Relaxed structures from a DFT study of the aqueous equilibrium [MoOF3(H2O)2] + HF ⇌ [MoOF3(HF)(H2O)] + H2O

They can include metastable forms and fragments. Learned potentials proposed many of the starting structures.

A dissolved species (4 F, 3 H, 1 Mo and 2 O atoms, doublet), relaxed in B3LYP-D4 in a continuum of water:
10
pbc="F F F"
Mo 0.359 -0.011 -0.871
F 0.059 1.645 -1.784
F 1.783 0.861 0.078
F -1.542 -0.299 -0.931
F -0.719 1.509 1.009
O 0.297 -1.3 0.793
O 1.05 -0.985 -2.022
H -1.657 1.466 1.06
H 0.907 -1.201 1.547
H -0.536 -1.686 1.12

A dissolved species (4 F, 3 H, 1 Mo and 2 O atoms, doublet), relaxed in B3LYP-D4 in a continuum of water:
10
pbc="F F F"
Mo -0.137 -0.221 0.688
F -1.084 1.368 1.033
F -0.477 -1.072 2.333
F -1.822 -0.901 0.062
F 1.337 0.683 1.532
O 0.167 0.94 -1.151
O 0.882 -1.396 -0.206
H 0.173 0.455 -1.996
H 1.391 -1.554 -1.024
H -0.431 1.699 -1.271

A dissolved species (4 F, 3 H, 1 Mo and 2 O atoms, doublet), relaxed in B3LYP-D4 in a continuum of water:
10
pbc="F F F"
Mo -0.758 -0.142 -0.558
F -2.077 -1.233 0.301
F 0.231 -1.751 -0.905
F -1.137 1.207 0.759
F 0.451 -0.862 1.706
O -1.481 0.323 -1.976
O 1.116 0.808 -0.697
H 0.376 -0.231 2.398
H 1.931 0.306 -0.885
H 1.349 1.575 -0.144

A dissolved species (4 F, 3 H, 1 Mo and 2 O atoms, doublet), relaxed in B3LYP-D4 in a continuum of water:
10
pbc="F F F"
Mo -0.221 -0.227 0.665
F -1.266 1.234 1.219
F -0.511 -1.24 2.231
F -1.863 -0.921 -0.059
F 1.228 0.674 1.553
O -0.017 1.104 -1.055
O 0.831 -1.331 -0.286
H 0.883 1.426 -1.245
H 1.304 -1.488 -1.125
H -0.368 0.769 -1.899
